Relaxed structures: amorphous SiO2/HfO2 with an oxide layer of 75% Ra and 25% Nd

Each slab has the added oxide between SiO2 below and HfO2 above. Learned potentials melted, quenched and relaxed it. DFT then relaxed only its middle, for up to 12 steps.

A slab (Hf24Nd2O105Ra6Si24), relaxed in r2SCAN:
161
Lattice="10.5 0 0 0 10.5 0 0 0 30" pbc="T T F"
O 7.79 6.24 5.388
O 4.939 6.402 5.44
O 10.41 6.859 5.378
O 6.233 4.165 5.613
O 9.533 4.225 5.719
O 0.733 9.463 5.75
O 2.525 7.428 5.763
O 2.498 0.951 5.928
Si 6.339 5.727 5.944
O 10.414 1.648 6.035
O 7.831 2.153 6.01
Si 9.263 5.832 5.971
Si 0.988 7.881 6.099
O 5.089 1.95 6.172
Si 1.001 0.464 6.376
Si 9.294 2.764 6.444
Si 6.422 2.822 6.481
Si 3.802 6.824 6.555
Si 3.625 1.691 6.84
O 2.949 3.075 7.327
O 4.55 7.909 7.52
O 3.467 5.588 7.589
O 6.349 5.993 7.55
O 9.305 6.053 7.595
O 0.857 7.606 7.701
O 1.061 4.887 7.938
O 0.977 0.293 7.982
O 7.126 8.416 8.025
O 3.947 0.714 8.073
O 9.174 3.035 8.068
O 6.599 3.22 8.068
Si 2.572 4.368 8.201
Si 0.24 6.236 8.331
Si 5.906 7.375 8.255
O 9.079 9.995 8.714
O 6.504 0.295 8.818
Si 7.905 3.385 9.045
Si 7.565 9.588 9.044
Si 0.063 10.393 9.246
Si 4.938 0.215 9.271
O 2.891 4.075 9.74
O 7.923 4.892 9.701
O 4.604 9.167 9.772
O 0.657 6.406 9.912
O 6.068 6.988 9.862
O 8.796 7.469 9.922
O 0.576 9.143 10.105
O 0.04 1.204 10.18
O 7.833 2.45 10.349
Si 7.731 6.38 10.334
O 7.014 9.164 10.598
O 4.918 1.04 10.694
Si 0.827 7.739 10.86
Si 5.462 8.401 10.968
Si 2.623 3.913 11.314
O 2.375 7.91 11.38
O 1.27 3.044 11.596
Si 0.371 1.63 11.716
O 4.709 7.151 11.826
O 7.589 6.478 11.926
Si 7.909 2.406 11.985
O 3.879 3.219 12.012
O 2.505 5.39 12.003
Si 5.616 0.58 12.102
O 7.207 0.914 12.269
Si 3.168 6.861 12.328
O 0.044 7.535 12.251
Nd 8.627 8.708 12.317
O 5.327 9.476 12.302
O 9.497 2.25 12.358
O 0.782 0.365 12.562
O 7.392 3.598 12.874
Ra 9.999 4.986 13.042
O 4.888 1.274 13.373
Si 3.941 2.666 13.551
O 3.083 7.122 13.919
Ra 2.71 9.969 13.92
O 2.578 2.059 14.09
Ra 6.176 5.854 14.068
O 8.035 8.029 14.225
O 4.644 3.696 14.523
O 1.008 4.718 15.12
Nd 2.129 6.243 15.994
Ra 5.812 2.351 16.388
Ra 1.572 2.512 16.397
Ra 8.667 8.442 16.581
O 7.188 5.651 16.678
O 3.73 0.541 16.866
O 3.686 5.065 17.144
O 0.209 0.301 17.176
O 0.067 6.544 17.216
O 7.191 0.313 17.34
Hf 7.195 5.372 18.509
O 5.695 3.866 18.743
Hf 3.693 10.425 18.654
O 1.649 4.079 18.839
O 9.006 4.237 18.794
O 2.154 6.556 18.831
O 5.364 9.147 18.837
O 2.004 9.205 18.82
Hf 0.178 5.634 18.877
Hf 0.429 0.07 19.019
Hf 3.751 5.3 19.054
Hf 6.967 0 19.158
O 5.551 6.414 19.218
O 8.401 6.873 19.203
O 8.979 9.717 19.17
O 2.28 1.266 19.353
O 5.133 1.16 19.482
O 10.427 1.785 20.044
O 7.478 1.714 20.183
Hf 5.66 2.835 20.414
Hf 1.733 2.876 20.392
Hf 8.948 3.094 20.448
Hf 2.012 7.916 20.42
O 0.193 6.909 20.453
Hf 5.241 7.973 20.488
Hf 9.074 8.217 20.493
O 3.711 3.769 20.693
O 3.647 6.721 20.794
O 7.119 9.027 20.903
O 3.689 9.304 20.907
O 0.317 9.367 20.945
O 0.171 4.161 20.994
O 7.201 4.181 20.962
O 1.949 2.892 22.584
O 5.447 2.891 22.584
O 8.948 2.891 22.585
O 1.946 8.142 22.585
O 5.449 8.142 22.587
O 8.948 8.142 22.587
O 1.949 0.167 22.78
O 5.451 0.166 22.78
O 8.948 0.166 22.785
O 1.952 5.417 22.777
O 5.448 5.416 22.781
O 8.949 5.415 22.784
Hf 0.2 4.303 23.068
Hf 3.699 4.302 23.069
Hf 7.197 4.303 23.069
Hf 0.199 9.552 23.072
Hf 3.699 9.554 23.069
Hf 7.198 9.552 23.074
Hf 1.95 1.639 24.167
Hf 5.45 1.637 24.168
Hf 8.949 1.638 24.169
Hf 1.95 6.887 24.168
Hf 5.448 6.887 24.17
Hf 8.95 6.887 24.17
O 0.2 2.929 24.538
O 3.699 2.931 24.541
O 7.195 2.929 24.54
O 0.199 8.177 24.542
O 3.695 8.181 24.539
O 7.198 8.18 24.545
O 0.2 0.49 24.595
O 3.7 0.49 24.594
O 7.198 0.49 24.599
O 0.202 5.737 24.593
O 3.7 5.74 24.596
O 7.197 5.741 24.594

A slab (Hf24Nd2O105Ra6Si24), relaxed in r2SCAN:
161
Lattice="10.5 0 0 0 10.5 0 0 0 30" pbc="T T F"
O 8.519 3.264 5.346
O 7.074 5.351 5.275
O 4.987 6.878 5.435
O 9.658 9.838 5.466
O 0.181 1.954 5.614
O 0.359 4.674 5.627
O 10.15 7.222 5.638
O 5.812 2.971 5.713
O 3.707 4.437 5.75
O 2.232 6.563 5.705
O 7.643 7.976 5.715
Si 7.146 3.866 5.943
Si 6.57 6.749 5.925
Si 9.993 3.36 6.037
Si 3.713 6.039 6.098
Si 9.18 8.419 6.142
Si 0.732 6.16 6.206
Si 0.029 0.477 6.266
O 3.584 1.677 6.358
Si 4.358 3.107 6.447
O 1.559 10.446 6.474
Si 2.772 0.63 7.316
O 6.54 6.491 7.514
O 9.819 3.483 7.649
O 7.267 3.893 7.568
O 9.779 0.637 7.71
O 3.912 6.239 7.701
O 0.684 6.24 7.836
O 9.44 8.628 7.761
O 3.672 9.899 7.918
O 4.418 3.445 8.017
O 2.139 1.494 8.544
Si 8.556 4.02 8.523
Si 5.299 6.483 8.525
O 8.817 5.601 8.846
Si 9.726 9.904 8.787
O 5.288 8.013 9.132
Si 10.303 6.261 9.202
Si 4.247 9.29 9.321
O 0.705 10.034 9.546
Si 4.446 3.953 9.564
O 5.492 5.265 9.593
O 4.93 0.124 9.939
Si 1.43 0.947 9.875
O 8.464 3.237 9.948
O 8.568 10.134 9.891
O 10.062 7.577 10.017
O 0.265 1.964 10.241
O 0.348 5.061 10.188
O 4.889 2.664 10.44
O 3.146 4.533 10.353
O 3.186 8.766 10.407
Si 4.304 1.234 10.937
O 2.628 1.149 11.006
Si 9.494 2.548 11.003
Ra 7.657 7.333 11.016
Si 8.436 10.377 11.541
Si 0.039 5.041 11.782
O 3.703 6.64 11.827
O 6.871 10.136 11.791
O 8.733 1.439 11.866
Si 3.087 5.174 11.888
Si 3.464 8.253 11.973
O 10.188 3.471 12.15
O 1.521 5.316 12.41
O 9.357 5.892 12.406
O 9.237 9.324 12.375
O 4.732 0.929 12.456
O 4.958 8.739 12.451
O 2.34 8.719 12.95
Si 5.686 10.138 12.912
O 3.732 4.182 12.962
Nd 2.06 2.71 13.536
Ra 0.227 7.758 13.774
O 6.104 10.253 14.418
O 0.652 3.775 14.975
O 2.7 1.369 15.05
Ra 8.283 3.906 15.779
O 2.07 6.384 15.911
O 0.48 8.578 16.345
Ra 4.795 0.706 16.397
Ra 4.607 5.515 16.598
Ra 0.897 0.792 16.713
Hf 0.877 4.712 16.68
O 9.794 5.928 16.754
Si 1.778 7.71 16.795
O 3.046 8.69 17.068
O 6.134 3.169 17.167
O 2.712 3.789 17.184
O 10.143 3.083 17.339
Nd 9.59 7.901 18.204
O 1.506 7.135 18.351
O 7.545 6.891 18.699
O 8.13 1.858 18.872
O 4.613 7.198 18.917
O 7.895 9.553 18.871
O 8.095 4.345 19.042
O 4.623 4.536 19.027
O 0.97 4.579 18.985
O 1.133 9.652 18.956
O 4.714 9.729 18.977
Hf 6.394 3.137 19.146
Hf 2.812 3.396 19.113
Hf 2.919 8.551 19.201
O 4.22 1.95 19.269
Hf 9.779 3.121 19.335
O 1.373 1.952 19.367
Hf 6.312 8.332 19.405
O 9.813 6.876 20.249
Hf 8.106 0.451 20.39
Hf 0.867 0.329 20.543
Hf 4.732 0.505 20.543
Hf 8.015 5.791 20.458
Hf 1.021 5.883 20.519
Hf 4.57 5.862 20.54
O 6.383 1.659 20.62
O 9.778 1.642 20.719
O 2.733 7.069 20.654
O 2.801 4.457 20.937
O 6.304 4.459 20.934
O 6.31 7.003 20.915
O 2.854 9.954 20.904
O 9.828 4.454 21.001
O 6.332 9.67 21.002
O 9.758 9.675 20.999
O 1.054 0.373 22.633
O 4.559 0.37 22.632
O 8.056 0.373 22.636
O 1.053 5.624 22.634
O 4.558 5.62 22.63
O 8.059 5.621 22.63
O 1.057 3.094 22.829
O 4.557 3.093 22.823
O 8.058 3.093 22.831
O 1.056 8.345 22.831
O 4.558 8.342 22.826
O 8.056 8.344 22.826
Hf 2.807 4.208 23.114
Hf 6.308 4.207 23.112
Hf 9.807 4.209 23.118
Hf 2.808 9.457 23.115
Hf 6.307 9.459 23.117
Hf 9.805 9.46 23.118
Hf 1.057 1.621 24.218
Hf 4.557 1.622 24.215
Hf 8.056 1.622 24.222
Hf 1.056 6.872 24.22
Hf 4.557 6.87 24.215
Hf 8.056 6.871 24.216
O 2.806 0.325 24.587
O 6.307 0.327 24.592
O 9.806 0.327 24.593
O 2.808 2.767 24.641
O 6.303 2.77 24.643
O 9.807 2.77 24.645
O 2.809 5.574 24.588
O 6.308 5.576 24.585
O 9.805 5.577 24.593
O 2.808 8.017 24.642
O 6.306 8.018 24.643
O 9.804 8.019 24.644

A slab (Hf24Nd2O105Ra6Si24), relaxed in r2SCAN:
161
Lattice="10.5 0 0 0 10.5 0 0 0 30" pbc="T T F"
O 1.726 0.815 5.34
O 8.563 4.352 5.393
O 4.494 1.259 5.538
O 8.873 7.211 5.473
O 9.904 9.843 5.461
O 7.326 1.817 5.663
O 9.898 2.016 5.698
O 2.766 3.223 5.721
O 5.592 3.574 5.945
Si 0.227 0.651 6.002
Si 2.967 1.622 6.032
Si 8.208 5.837 6.049
O 6.58 5.995 6.002
Si 8.563 2.838 6.079
Si 5.797 2.002 6.206
O 1.761 5.754 6.225
Si 9.53 8.482 6.288
Si 2.728 4.519 6.674
Si 5.654 4.928 6.81
O 0.451 7.987 6.842
O 4.114 5.325 6.936
Si 1.43 6.865 7.377
O 8.553 8.902 7.502
O 0.432 0.506 7.617
O 2.876 1.287 7.626
O 8.64 5.703 7.62
O 8.455 3.114 7.693
O 5.712 1.647 7.777
O 2.737 7.598 8.007
O 2.188 3.916 8.09
O 4.422 9.668 8.107
O 6.353 4.644 8.256
Si 7.969 4.474 8.467
Si 1.719 0.686 8.601
O 0.811 6.047 8.629
Si 5.344 0.371 8.709
O 6.681 10.021 8.919
Si 3.416 8.713 8.955
Si 8.082 9.222 8.999
Si 1.463 4.753 9.335
O 2.192 9.77 9.276
O 8.038 7.768 9.716
O 1.382 1.574 9.924
O 9.145 10.118 9.864
O 4.737 1.006 10.046
O 8.119 4.356 10.034
O 0.186 4.242 10.234
O 4.22 8.057 10.223
O 2.583 5.126 10.391
Si 9.334 4.612 11.041
Si 8.089 7.448 11.294
O 4.071 3.236 11.444
Si 9.554 10.078 11.426
Si 1.512 1.038 11.468
Si 4.432 1.633 11.517
O 9.041 6.142 11.599
Si 4.867 7.434 11.642
O 0.663 10.125 11.65
Si 3.41 4.727 11.733
O 4.627 5.832 11.703
O 6.551 7.508 11.769
O 3.02 0.848 11.95
O 8.876 8.714 12.031
O 8.949 0.891 12.207
O 9.207 3.626 12.308
O 0.769 2.073 12.467
O 5.559 1.394 12.578
Si 9.707 2.187 12.917
O 4.318 8.298 12.86
O 2.625 4.753 13.107
Ra 6.938 9.994 13.821
Ra 5.059 3.398 14.413
Nd 2.679 8.849 14.378
O 9.559 2.3 14.484
Ra 0.286 5.118 14.597
O 7.566 4.441 15.173
O 5.335 5.955 15.246
O 9.327 9.887 15.213
O 3.333 0.013 15.427
O 6.692 1.61 15.533
O 7.288 7.948 15.8
O 0.877 8.085 15.791
Hf 8.223 2.714 16.1
O 3.41 7.527 16.334
Hf 7.155 6.012 16.415
O 9.27 6.32 16.399
Hf 9.158 8.478 16.449
Si 4.355 6.204 16.485
Ra 0.976 1.235 16.725
O 10.201 3.783 16.743
O 3.475 4.844 16.784
Ra 5.468 10.053 17.078
O 8.885 1.384 17.46
Hf 1.677 7.828 17.579
O 7.67 4.01 17.728
O 5.422 6.408 17.7
Hf 9.621 5.076 18.162
O 10.342 8.318 18.207
O 7.951 9.245 18.173
O 1.218 5.895 18.304
O 7.854 6.39 18.465
O 2.171 9.529 18.562
O 6.477 1.35 18.697
O 2.036 2.868 18.782
Hf 3.27 4.432 18.757
Hf 8.476 0.467 19.154
O 0.02 1.024 19.384
O 5.058 3.804 19.371
Hf 7.208 3.177 19.543
O 9.538 3.566 19.616
O 3.371 6.234 19.631
Hf 8.676 7.839 19.628
O 9.933 6.309 20.034
Nd 5.755 6.221 20.163
Hf 0.731 2.69 20.319
Hf 0.978 9.898 20.271
O 9.51 9.517 20.381
Hf 1.36 6.295 20.457
Ra 4.707 1.098 20.663
O 7.715 1.468 20.783
O 1.91 4.407 20.862
O 7.169 4.594 20.897
O 7.149 7.957 20.852
O 1.857 8.15 20.925
O 1.983 1.052 20.952
O 0.704 2.833 22.563
O 5.954 2.833 22.569
O 0.702 6.335 22.564
O 5.951 6.336 22.57
O 0.701 9.833 22.564
O 5.95 9.834 22.57
O 3.233 2.834 22.763
O 8.481 2.835 22.767
O 3.23 6.334 22.763
O 8.479 6.337 22.767
O 3.229 9.835 22.764
O 8.479 9.835 22.767
Hf 2.119 1.085 23.047
Hf 2.12 4.583 23.048
Hf 2.117 8.084 23.048
Hf 7.368 1.085 23.055
Hf 7.369 4.585 23.053
Hf 7.366 8.086 23.056
Hf 4.704 2.833 24.153
Hf 9.957 2.834 24.151
Hf 4.702 6.333 24.154
Hf 9.955 6.335 24.151
Hf 4.701 9.834 24.154
Hf 9.955 9.834 24.151
O 0.75 1.085 24.519
O 5.999 1.084 24.526
O 0.751 4.582 24.519
O 5.999 4.584 24.524
O 0.75 8.085 24.522
O 5.998 8.084 24.529
O 3.557 1.085 24.576
O 8.809 1.085 24.58
O 3.558 4.584 24.578
O 8.811 4.587 24.579
O 3.557 8.084 24.576
O 8.81 8.086 24.58

A slab (Hf24Nd2O105Ra6Si24), relaxed in r2SCAN:
161
Lattice="10.5 0 0 0 10.5 0 0 0 30" pbc="T T F"
O 9.453 1.031 5.389
O 2.692 1.472 5.402
O 0.976 9.902 5.381
O 3.265 4.152 5.624
O 4.354 6.725 5.647
O 9.105 8.671 5.588
O 3.424 9.337 5.574
O 8.498 3.562 5.771
Si 9.963 10.041 5.901
O 0.69 3.065 6.019
Si 2.359 10.477 5.996
O 5.934 4.643 6.059
O 8.193 6.123 6.115
Si 9.647 2.476 6.184
Si 2.338 2.895 6.152
Si 4.397 5.188 6.262
Si 4.208 8.184 6.394
Si 7.524 4.675 6.499
Si 8.807 7.499 6.721
O 5.645 8.907 6.673
O 9.979 10.101 7.523
O 2.252 0.192 7.628
O 10.143 7.243 7.584
O 9.347 2.107 7.747
O 2.799 2.696 7.708
O 3.351 7.867 7.747
O 3.961 5.355 7.831
O 7.769 8.031 7.828
O 7.481 0.161 7.875
Si 6.704 9.219 7.858
O 7.533 4.379 8.085
Si 9.003 0.622 8.304
Si 2.952 1.328 8.573
Si 3.072 6.487 8.583
O 1.5 6.109 8.716
O 4.458 0.77 8.837
Si 0.071 6.765 9.237
O 5.962 9.063 9.34
O 9.243 5.767 9.413
Si 7.765 5.219 9.47
O 6.727 6.488 9.66
O 10.48 8.358 9.734
O 9.243 0.292 9.898
O 2.169 1.52 9.967
Si 4.895 10.253 9.99
O 3.646 6.769 10.106
Si 6.731 7.865 10.457
Si 9.577 9.292 10.634
O 3.709 9.367 10.576
O 7.419 4.326 10.786
O 8.093 8.575 10.783
O 0.556 6.29 10.911
O 5.803 0.566 11.003
O 1.572 3.777 11.202
Si 3.968 7.872 11.235
Si 2.34 2.357 11.372
O 3.97 2.509 11.503
O 5.59 7.899 11.568
Si 0.958 5.133 11.899
Si 5.193 1.633 12.099
O 10.163 9.625 12.084
Si 6.663 4.22 12.25
O 6.469 2.584 12.371
O 1.732 1.569 12.627
Ra 9.384 1.713 12.612
O 3.249 7.872 12.641
O 5.394 5.036 12.695
O 10.18 4.615 12.823
O 2.009 5.63 13.028
O 4.763 0.746 13.347
O 8.901 6.978 13.265
O 7.775 4.46 13.428
O 7.955 9.949 13.554
Si 9.062 5.447 13.708
Si 2.377 7.041 13.747
Hf 9.65 8.764 13.942
O 1.122 7.972 14.168
Nd 2.59 0.993 14.692
Hf 6.364 10.472 14.656
Nd 5.07 5.123 15.034
O 3.269 6.62 15.031
O 6.772 1.704 15.322
O 9.215 5.315 15.313
O 10.112 10.302 15.338
O 3.764 3.083 15.399
O 1.103 2.37 15.697
O 4.587 0.141 15.84
O 9.378 7.883 15.872
O 7.241 9.575 16.186
O 6.355 6.567 16.269
Ra 9.006 2.882 16.516
Hf 5.17 2.019 16.692
Hf 8.206 6.521 16.747
O 6.021 3.792 16.791
Hf 2.31 3.413 16.903
Ra 1.336 6.914 17.002
Hf 9.102 9.647 16.96
O 3.169 1.882 17.688
O 0.667 4.115 17.936
Ra 5.417 8.93 17.871
O 3.221 4.883 18.053
O 8.744 5.169 18.078
O 8.763 0.716 18.153
O 8.001 7.992 18.347
O 5.784 1.253 18.433
O 2.885 8.268 18.372
O 10.441 8.885 18.413
Ra 6.353 4.694 19.214
Ra 1.223 0.849 19.266
Hf 10.143 4.553 19.633
O 9.147 2.897 19.794
Hf 9.23 8.304 19.91
Hf 8.116 1.139 20.07
Hf 3.002 4.726 20.065
O 4.074 3.078 20.227
O 4.507 6.404 20.203
Hf 3.282 7.942 20.203
O 3.737 10.076 20.215
Hf 4.916 1.249 20.25
O 9.634 6.433 20.281
O 1.32 3.541 20.469
O 1.82 6.52 20.497
O 6.612 2.563 20.629
O 9.507 10.209 20.598
O 6.568 10.308 20.569
O 2.733 1.297 22.215
O 7.984 1.296 22.217
O 2.733 4.791 22.213
O 7.983 4.793 22.218
O 2.732 8.296 22.211
O 7.981 8.294 22.216
O 0.205 1.3 22.412
O 5.455 1.292 22.405
O 0.204 4.795 22.409
O 5.455 4.789 22.41
O 0.204 8.296 22.411
O 5.454 8.29 22.407
Hf 1.323 3.047 22.7
Hf 6.573 3.041 22.698
Hf 1.318 6.545 22.695
Hf 6.569 6.541 22.699
Hf 1.32 10.047 22.697
Hf 6.571 10.042 22.698
Hf 3.987 1.29 23.799
Hf 9.236 1.296 23.802
Hf 3.984 4.788 23.799
Hf 9.236 4.793 23.802
Hf 3.982 8.29 23.796
Hf 9.232 8.294 23.801
O 2.692 3.045 24.175
O 5.134 3.037 24.224
O 7.941 3.044 24.175
O 10.384 3.047 24.228
O 2.688 6.546 24.166
O 5.129 6.539 24.223
O 7.938 6.547 24.173
O 10.38 6.543 24.224
O 2.689 10.042 24.17
O 5.131 10.041 24.22
O 7.939 10.044 24.173
O 10.381 10.046 24.223

A slab (Hf24Nd2O105Ra6Si24), relaxed in r2SCAN:
161
Lattice="10.5 0 0 0 10.5 0 0 0 30" pbc="T T F"
O 9.097 1.572 5.26
O 8.231 4.339 5.349
O 7.171 6.848 5.35
O 8.261 9.441 5.406
O 0.413 10.182 5.649
Si 9.341 0.075 5.911
O 5.529 4.785 6.021
Si 7.1 5.345 6.031
Si 7.196 8.347 6.038
O 3.192 10.084 6.001
Si 8.939 3.014 6.052
O 5.653 8.899 6.056
O 5.599 0.946 6.235
O 2.897 3.779 6.473
O 10.487 3.394 6.563
Si 4.717 10.113 6.621
Si 1.708 10.411 6.633
O 1.726 1.472 7.072
O 7.702 2.66 7.076
Si 1.526 3.075 7.137
Si 4.393 4.19 7.079
Si 6.295 1.896 7.373
O 9.164 0.213 7.529
O 7.541 5.536 7.59
O 7.702 8.119 7.568
O 5.116 2.912 7.775
O 1.435 9.415 7.889
O 4.487 10.1 8.23
O 4.138 5.215 8.312
Si 7.386 6.855 8.534
O 6.744 0.899 8.564
O 1.603 3.578 8.67
Si 8.28 0.438 8.85
O 5.848 6.997 9.033
Si 1.41 9.304 9.479
Si 4.655 6.066 9.574
O 8.472 6.632 9.707
O 1.099 7.728 9.651
O 8.795 1.685 9.808
Si 4.321 10.191 9.806
O 8.308 9.633 9.867
O 10.013 4.425 10.036
Si 1.079 4.053 10.133
O 2.78 9.822 10.147
O 4.583 1.228 10.22
O 3.589 7.122 10.176
O 0.271 10.11 10.302
O 1.845 5.379 10.588
Si 8.905 5.404 10.731
Si 2.063 6.944 10.675
O 5.336 9.307 10.707
O 5.044 5.05 10.762
O 7.555 4.49 10.938
Si 9.405 9.682 11.069
O 1.553 3.033 11.346
Si 8.371 1.905 11.375
O 6.767 1.974 11.603
Si 5.169 1.672 11.653
Si 6.3 5.076 11.817
O 8.964 0.43 12.038
O 4.186 2.828 12.125
O 9.331 5.999 12.139
O 1.769 7.614 12.102
O 9.693 8.469 12.131
O 6.514 6.655 12.182
O 9.327 2.791 12.298
Si 5.373 9.336 12.338
Si 2.696 3.22 12.594
O 4.983 0.44 12.714
O 4.166 8.545 13.031
O 6.822 9.138 12.999
Si 0.663 8.353 13.061
Hf 0.158 1.444 13.185
O 5.934 4.45 13.235
O 0.945 9.96 13.205
Hf 8.128 7.245 13.337
O 2.713 4.619 13.352
O 2.131 1.994 13.545
Nd 4.436 6.378 13.86
O 0.682 7.479 14.383
Nd 3.095 10.296 14.453
O 8.627 5.965 14.727
O 8.577 8.608 14.781
O 10.132 1.957 14.859
Ra 0.53 4.663 15.057
O 6.199 7.092 15.141
Hf 6.915 9.8 15.122
Ra 7.393 3.57 15.275
O 4.948 9.735 15.539
O 7.396 1.021 15.742
O 3.432 7.129 15.8
O 1.761 9.589 15.984
Hf 8.161 7.146 16.431
Hf 1.551 7.667 16.488
Hf 5.047 7.97 16.877
O 7.034 8.819 16.862
O 9.99 7.58 17.109
Ra 9.981 0.084 17.157
O 7.833 5.349 17.181
O 1.188 5.677 17.317
O 5.599 6.566 18.197
O 2 8.034 18.333
O 4.825 9.145 18.422
O 0.824 1.553 18.645
Ra 6.071 1.009 18.739
Hf 0.146 6.414 18.938
Hf 7.259 5.444 19.186
O 7.74 7.733 19.155
O 3.812 1.992 19.361
O 8.683 0.142 19.455
O 6.714 3.623 19.493
O 9.235 5.225 19.512
O 10.347 8.226 19.812
Hf 5.628 8.022 19.947
Hf 2.126 1.416 20.061
Ra 3.738 4.661 20.085
Ra 9.337 2.644 20.348
O 3.844 7.397 20.321
Hf 2.071 8.203 20.333
Hf 8.592 8.978 20.393
O 1.328 6.331 20.626
O 6.364 6.316 20.833
O 6.526 9.641 20.799
O 1.608 10.068 20.834
O 1.416 3.028 20.891
O 2.689 1.214 22.477
O 7.941 1.222 22.484
O 2.692 4.718 22.478
O 7.942 4.712 22.484
O 2.691 8.216 22.482
O 7.941 8.216 22.483
O 0.162 1.216 22.672
O 5.414 1.218 22.673
O 0.164 4.718 22.675
O 5.414 4.715 22.676
O 0.162 8.217 22.676
O 5.415 8.216 22.677
Hf 1.278 2.967 22.959
Hf 6.531 2.966 22.969
Hf 1.279 6.467 22.965
Hf 6.528 6.465 22.966
Hf 1.279 9.967 22.963
Hf 6.528 9.968 22.964
Hf 3.942 1.215 24.062
Hf 9.194 1.216 24.067
Hf 3.942 4.714 24.065
Hf 9.194 4.715 24.068
Hf 3.943 8.215 24.066
Hf 9.193 8.216 24.067
O 2.648 2.967 24.432
O 7.899 2.969 24.447
O 2.648 6.467 24.439
O 7.899 6.468 24.439
O 2.648 9.97 24.437
O 7.899 9.97 24.437
O 5.089 2.964 24.491
O 10.342 2.965 24.488
O 5.09 6.465 24.491
O 10.34 6.466 24.49
O 5.089 9.966 24.488
O 10.34 9.966 24.491

A slab (Hf24Nd2O105Ra6Si24), relaxed in r2SCAN:
161
Lattice="10.5 0 0 0 10.5 0 0 0 30" pbc="T T F"
O 8.393 4.509 5.171
O 8.244 7.063 5.161
O 7.973 9.884 5.245
O 0.347 5.81 5.382
O 7.394 2.097 5.513
O 5.726 4.216 5.646
O 3.001 4.612 5.675
Si 9.213 5.822 5.697
O 9.852 1.128 5.849
Si 7.237 3.66 5.949
Si 8.248 0.815 6.021
Si 8.273 8.459 6.002
O 0.649 3.451 6.092
Si 1.443 4.853 6.185
O 4.195 2.248 6.282
Si 4.308 3.884 6.369
O 9.821 8.393 6.439
Si 0.405 1.994 6.729
O 1.873 1.411 6.98
O 1.326 9.439 7.249
O 9.158 5.789 7.324
Si 3.43 1.327 7.369
O 7.431 8.527 7.417
O 3.8 10.243 7.474
O 7.784 0.582 7.575
O 7.485 3.846 7.562
O 1.698 5.361 7.716
Si 0.031 8.687 7.842
O 4.382 4.26 7.973
O 3.086 7.684 8.036
O 10.147 2.132 8.125
Si 2.68 9.255 8.097
Si 8.338 4.94 8.42
Si 7.905 9.722 8.456
Si 1.965 6.646 8.655
O 0.535 7.417 8.712
O 3.798 1.893 8.842
O 9.495 9.501 8.786
Si 4.103 3.409 9.344
O 9.399 4.236 9.408
O 7.527 5.926 9.394
Si 9.934 2.729 9.598
O 2.324 9.356 9.726
O 7.093 9.662 9.831
O 2.417 6.668 10.207
O 8.804 1.831 10.301
O 5.391 3.284 10.338
O 2.926 4.002 10.277
O 0.736 2.732 10.519
Si 7.583 6.385 10.937
Si 2.459 8.179 10.897
O 8.412 7.822 11.149
O 6.005 6.696 11.216
Si 7.666 9.259 11.295
Si 1.749 3.679 11.379
O 4.053 1.211 11.47
O 6.604 1.214 11.509
O 3.967 8.446 11.468
Si 5.331 2.233 11.582
Si 8.219 1.446 11.741
O 8.616 10.347 12.001
O 1.049 4.908 12.084
O 8.263 5.504 12.072
Si 5.279 7.824 12.097
O 1.46 8.092 12.157
O 6.374 9.049 12.307
O 1.668 0.2 12.513
Si 2.889 1.22 12.614
O 2.299 2.741 12.611
O 8.439 2.343 13.005
Nd 10.258 6.482 12.983
O 5.402 2.798 13.066
O 5.017 7.141 13.522
O 3.655 0.772 14.004
Hf 1.546 9.32 14.016
Nd 6.045 0.553 14.061
Ra 6.675 4.795 14.107
O 10.391 8.409 14.346
Ra 10.334 2.571 14.785
O 2.951 8.108 14.865
Si 4.554 7.83 14.964
O 10.053 5.345 15.084
O 5.401 9.162 15.211
O 1.392 0.302 15.426
O 7.769 0.844 15.613
O 2.339 3.049 15.815
O 4.858 6.55 15.931
Hf 3.08 1.362 15.955
O 5.175 1.838 16.023
O 7.605 6.492 16.218
O 7.896 3.702 16.499
Ra 2.258 5.566 16.621
Ra 8.949 8.998 16.577
Hf 6.928 2.026 16.868
Hf 9.213 5.35 16.921
Hf 6.092 6.399 17.582
O 0.013 4.014 17.824
O 10.493 6.738 17.765
O 2.799 0.929 17.95
O 1.05 9.15 18.005
O 6.48 8.204 18.283
O 4.154 6.848 18.452
O 6.715 1.056 18.574
O 5.625 4.556 18.645
Hf 0.975 0.433 18.744
O 7.971 5.897 18.725
O 9.524 0.819 18.837
O 2.556 4.602 19.336
O 9.248 8.595 19.384
Hf 0.5 7.719 19.463
Ra 4.231 9.263 19.495
Ra 3.922 2.428 19.776
O 8.744 3.251 19.779
Hf 0.29 4.036 19.795
Hf 7.971 1.309 20.044
Hf 7.16 4.563 19.992
Hf 7.538 7.988 19.988
Hf 3.884 5.827 20.066
O 1.489 9.936 20.348
O 1.252 2.391 20.42
O 0.363 5.925 20.458
O 6.043 6.345 20.514
O 6.43 2.713 20.552
O 2.564 7.169 20.648
O 6.894 9.692 20.809
O 8.213 7.017 21.623
O 0.019 8.142 21.75
O 10.01 3.99 21.983
O 4.833 4.497 22.104
O 7.464 1.115 22.213
O 10.171 1.22 22.242
O 7.362 4.562 22.223
O 4.901 7.967 22.229
Hf 0.758 10.027 22.178
O 4.851 1.117 22.264
O 2.079 4.59 22.447
Hf 1.41 6.586 22.43
Hf 6.341 2.843 22.6
Hf 6.447 6.377 22.63
Hf 1.009 2.788 22.707
O 2.151 0.931 22.772
Hf 6.248 10.056 22.943
O 2.173 8.534 22.977
Hf 9.022 7.798 23.302
O 7.046 8.325 23.432
Hf 8.933 4.49 23.625
O 10.326 6.223 23.637
Hf 3.627 4.592 23.75
O 9.761 9.698 23.74
Hf 8.801 1.177 23.778
Hf 3.726 1.313 23.911
Hf 3.867 7.939 23.887
O 4.974 2.913 24.14
O 7.695 2.929 24.108
O 5.052 6.205 24.149
O 7.896 6.164 24.127
O 2.598 6.348 24.191
O 10.17 2.846 24.26
O 2.496 2.922 24.312
O 4.428 9.894 24.335
O 7.185 0.234 24.518
